Relaxed surfaces of Co17Ni12 (I-43m)

Miller indices refer to the conventional cell with roughly a = 8.6 Å. A slab's termination, or an adsorbate's site, needn't be the most stable one. Unless it was free, the lattice is the bulk crystal's, which may come from another functional.

A (310) slab (68 Co and 48 Ni atoms, net moment 162.7 μB), relaxed in r2SCAN with the first 47 atoms held:
116
Lattice="8.5674 0 0 -4.2837 13.5463 0 0 0 26.1307" pbc="T T F"
Ni 5.495 0.317 10.993
Co -0.784 6.926 11.022
Ni -0.353 9.304 11.122
Co 7.077 4.476 11.18
Co -2.793 8.951 11.299
Co -1.868 11.333 11.348
Ni 4.636 4.652 11.533
Co 0.784 3.375 11.558
Ni 3.072 0.094 11.662
Ni 3.072 2.616 11.759
Ni 0.353 11.603 11.889
Co -3.5 12.881 11.864
Co 2.415 4.923 12.074
Co 1.491 7.304 12.123
Co 2.793 11.78 12.242
Ni 3.931 6.951 12.299
Ni 5.495 2.393 12.429
Co 3.5 9.33 12.4
Co 6.152 6.41 12.57
Ni 7.356 0.637 12.749
Co 5.068 10.817 12.895
Ni 1.212 1.306 12.972
Co -0.784 2.879 13.045
Co 0 5.419 13.065
Co -0.784 7.958 13.085
Co 5.068 0.02 13.235
Ni 1.212 9.531 13.159
Ni -1.212 10.2 13.382
Co 6.152 4.427 13.561
Co 3.5 1.508 13.731
Ni 5.495 8.444 13.702
Ni 3.931 3.886 13.832
Co -1.491 12.603 13.889
Co 1.491 3.533 14.008
Co 2.415 5.914 14.057
Ni -3.931 12.78 14.242
Co 0.784 11.503 14.267
Ni 3.072 8.221 14.371
Ni 3.072 10.744 14.469
Ni 4.636 6.185 14.598
Co 0.784 7.462 14.573
Co 5.774 1.886 14.832
Co 2.415 13.05 14.783
Ni -0.353 1.533 15.008
Co -1.491 6.361 14.951
Co -0.784 3.911 15.109
Ni -3.072 10.52 15.138
Ni -3.022 13.322 7.33
Co 3.669 0.254 7.62
Ni -1.302 11.562 7.564
Ni 1.067 12.035 7.695
Co 4.28 2.631 7.939
Co 4.958 10.981 7.99
Co 1.91 1.974 8.14
Co 3.341 12.557 8.155
Ni -0.34 1.267 8.492
Co 6.629 3.113 8.511
Co 5.815 0.768 8.648
Co 2.795 10.035 8.61
Co 5.081 8.739 8.782
Ni 0.358 10.024 8.863
Co 4.897 4.747 9.057
Ni -1.274 5.468 9.075
Ni -1.221 8.054 9.131
Ni 0.283 3.464 9.244
Co -1.902 10.272 9.384
Co -2.744 12.754 9.514
Co 2.714 3.7 9.647
Ni -0.34 12.38 9.603
Co 3.459 1.218 9.679
Ni 1.197 7.808 9.706
Co 1.892 11.819 9.878
Ni 3.107 6.076 10.099
Co 5.088 2.744 10.173
Ni 5.481 6.721 10.228
Co 3.513 8.324 10.283
Co 3.51 13.38 10.35
Ni 1.197 1.422 10.44
Co 0.849 5.456 10.36
Co 4.265 10.866 10.382
Ni 7.328 2.081 10.676
Co 1.856 9.803 10.857
Co 1.853 1.047 15.271
Ni -1.244 8.769 15.428
Ni 1.21 9.418 15.663
Co -0.016 13.523 15.744
Co 0.841 5.382 15.765
Co -0.78 11.012 15.771
Co 3.514 2.521 15.851
Ni 5.483 4.118 15.908
Ni 3.098 4.767 16.02
Co 5.061 8.11 15.983
Co -2.392 12.578 16.241
Ni 1.197 3.04 16.424
Co 2.72 7.142 16.464
Co 3.466 9.601 16.479
Ni 3.954 11.989 16.516
Co 1.546 11.615 16.633
Co 6.673 0.567 16.742
Ni 0.285 7.381 16.875
Ni 7.353 2.782 17.006
Co 4.941 6.081 17.01
Ni -1.244 5.329 17.076
Ni 0.363 0.826 17.262
Co 5.086 2.093 17.345
Co 2.805 0.808 17.513
Co -1.916 7.732 17.541
Co -2.752 10.083 17.462
Ni -0.334 9.595 17.619
Co 1.882 8.889 17.965
Co -0.951 11.849 17.975
Co 0.684 13.41 18.138
Ni -3.211 12.36 18.421
Co 3.64 10.612 18.485
Ni 2.978 12.808 18.547
Ni 1.229 11.089 18.822

A (100) slab (51 Co and 36 Ni atoms, net moment 122.2 μB), relaxed in r2SCAN:
87
Lattice="8.5674 0 0 0 8.5674 0 0 0 26.3241" pbc="T T F"
Co 7.727 0.841 7.038
Co 0.841 7.727 7.038
Co 5.862 2.705 7.585
Co 2.705 5.862 7.585
Ni 5.472 0.353 7.798
Ni 8.214 3.096 7.798
Ni 0.353 5.472 7.798
Ni 3.096 8.214 7.798
Co 3.572 1.946 8.018
Co 1.946 3.572 8.018
Co 6.622 4.995 8.018
Co 4.995 6.622 8.018
Ni 1.248 1.248 8.374
Ni 7.319 7.319 8.374
Co 4.284 4.284 8.878
Ni 7.372 1.196 9.229
Ni 1.196 7.372 9.229
Co 5.041 1.872 9.695
Co 6.695 3.527 9.695
Co 1.872 5.041 9.695
Co 3.527 6.695 9.695
Ni 3.078 0.369 10.1
Ni 0.369 3.078 10.1
Ni 8.198 5.49 10.1
Ni 5.49 8.198 10.1
Co 2.79 2.79 10.333
Co 5.778 5.778 10.333
Co 0.794 0.794 10.686
Co 7.773 7.773 10.686
Co 5.065 3.503 11.315
Co 3.503 5.065 11.315
Co 7.078 1.49 11.647
Co 1.49 7.078 11.647
Ni 4.638 1.209 11.969
Ni 7.358 3.93 11.969
Ni 1.209 4.638 11.969
Ni 3.93 7.358 11.969
Co 2.4 0.78 12.372
Co 0.78 2.4 12.372
Co 7.788 6.168 12.372
Co 6.168 7.788 12.372
Ni 3.063 3.063 12.8
Ni 5.504 5.504 12.8
Co 0 0 13.162
Ni 5.504 3.063 13.524
Ni 3.063 5.504 13.524
Co 6.168 0.78 13.952
Co 7.788 2.4 13.952
Co 0.78 6.168 13.952
Co 2.4 7.788 13.952
Ni 3.93 1.209 14.355
Ni 1.209 3.93 14.355
Ni 7.358 4.638 14.355
Ni 4.638 7.358 14.355
Co 1.49 1.49 14.677
Co 7.078 7.078 14.677
Co 3.503 3.503 15.009
Co 5.065 5.065 15.009
Co 7.773 0.794 15.638
Co 0.794 7.773 15.638
Co 5.778 2.79 15.991
Co 2.79 5.778 15.991
Ni 5.49 0.369 16.224
Ni 8.198 3.078 16.224
Ni 0.369 5.49 16.224
Ni 3.078 8.198 16.224
Co 3.527 1.872 16.629
Co 1.872 3.527 16.629
Co 6.695 5.041 16.629
Co 5.041 6.695 16.629
Ni 1.196 1.196 17.095
Ni 7.372 7.372 17.095
Co 4.284 4.284 17.446
Ni 7.319 1.248 17.95
Ni 1.248 7.319 17.95
Co 4.995 1.946 18.306
Co 6.622 3.572 18.306
Co 1.946 4.995 18.306
Co 3.572 6.622 18.306
Ni 3.096 0.353 18.526
Ni 0.353 3.096 18.526
Ni 8.214 5.472 18.526
Ni 5.472 8.214 18.526
Co 2.705 2.705 18.739
Co 5.862 5.862 18.739
Co 0.841 0.841 19.286
Co 7.727 7.727 19.286

A (310) slab (68 Co and 48 Ni atoms, net moment 163.8 μB), relaxed in r2SCAN:
116
Lattice="8.5674 0 0 -4.2837 13.5463 0 0 0 24.7599" pbc="T T F"
Co 0.528 10.1 7.163
Ni 2.765 13.539 7.234
Ni 4.401 8.816 7.336
Co 6.339 2.19 7.409
Co 5.829 4.592 7.632
Co -0.902 6.58 7.606
Ni -0.381 4.174 7.738
Co -1.704 9.022 7.694
Ni -3.097 13.184 7.762
Co 1.94 3.686 7.935
Co 3.752 0.269 8.114
Co 0.759 8.094 8.098
Ni -1.191 11.513 8.094
Co 3.547 5.249 8.258
Co 5.137 10.815 8.29
Ni 1.213 12.034 8.278
Ni 5.465 6.836 8.428
Co 4.249 2.753 8.492
Ni 3.02 7.501 8.716
Co 1.941 1.638 8.783
Ni 1.203 5.774 8.805
Co 3.564 12.28 8.945
Ni -0.356 1.203 8.95
Co 2.748 9.925 8.997
Co 5.792 0.759 9.277
Co 6.717 3.169 9.366
Ni 0.359 10.059 9.507
Ni -1.192 5.507 9.646
Co 5.065 8.836 9.56
Ni -1.19 8.018 9.752
Ni 0.411 3.412 9.857
Co 5.044 4.751 9.86
Co -1.892 10.363 10.065
Co -2.691 12.759 10.06
Co 3.554 1.172 10.303
Co 2.8 3.652 10.266
Ni -0.297 12.389 10.256
Ni 1.217 7.796 10.371
Co 1.937 11.793 10.519
Ni 3.103 6.051 10.682
Co 5.095 2.682 10.905
Ni 5.512 6.734 10.954
Co 3.502 8.296 11.024
Co 4.337 10.83 11.046
Co 3.57 13.374 10.98
Ni 1.259 1.4 11.113
Co 0.827 5.419 11.121
Ni 7.415 2.061 11.359
Co 1.895 9.824 11.517
Ni 5.583 0.307 11.641
Co -0.741 6.886 11.7
Co 7.112 4.454 11.847
Ni -0.345 9.299 11.774
Co -2.773 8.96 12.007
Co -1.849 11.35 12.039
Co 0.811 3.374 12.244
Ni 4.677 4.662 12.244
Ni 3.121 0.109 12.322
Ni 3.121 2.6 12.438
Ni 0.394 11.594 12.515
Co -3.473 12.881 12.516
Co 2.435 4.905 12.721
Co 1.511 7.296 12.753
Co 2.829 11.802 12.913
Ni 3.939 6.957 12.986
Ni 5.583 2.402 13.119
Co 3.542 9.37 13.06
Co 6.178 6.432 13.243
Ni 7.415 0.648 13.401
Ni 1.259 1.309 13.647
Co 5.111 10.836 13.639
Co 0.053 5.425 13.714
Co -0.782 7.959 13.736
Co -0.713 2.881 13.78
Ni 1.228 9.522 13.806
Co 5.095 0.027 13.855
Ni -1.181 10.205 14.078
Co 6.221 4.462 14.241
Ni 5.5 8.459 14.389
Co 3.554 1.537 14.457
Ni 3.986 3.867 14.504
Co -1.484 12.604 14.494
Co 1.592 3.496 14.7
Co 2.392 5.893 14.695
Co 0.76 11.504 14.9
Ni -3.872 12.844 14.903
Ni 3.093 8.237 15.008
Ni 3.092 10.749 15.114
Co 0.781 7.419 15.2
Ni 4.643 6.197 15.253
Co 2.433 13.086 15.394
Co 5.792 1.95 15.483
Ni -0.356 1.507 15.81
Co -0.72 3.976 15.815
Co -1.535 6.33 15.762
Co 1.941 1.071 15.977
Ni -1.264 8.754 16.044
Ni -3.081 10.482 15.955
Ni 1.181 9.419 16.331
Co -0.035 13.503 16.268
Ni 5.497 4.222 16.482
Co 0.854 5.441 16.47
Co -0.736 11.006 16.502
Co 3.752 2.44 16.646
Ni 3.093 4.743 16.666
Co 5.042 8.161 16.662
Co -2.344 12.57 16.825
Ni 1.187 3.072 16.998
Ni 3.903 12.081 17.022
Co 2.58 7.233 17.066
Co 1.546 11.663 17.128
Co 3.382 9.675 17.154
Co 6.339 0.519 17.351
Ni 0.117 7.439 17.424
Ni 7.048 2.716 17.526
Co 4.812 6.155 17.597
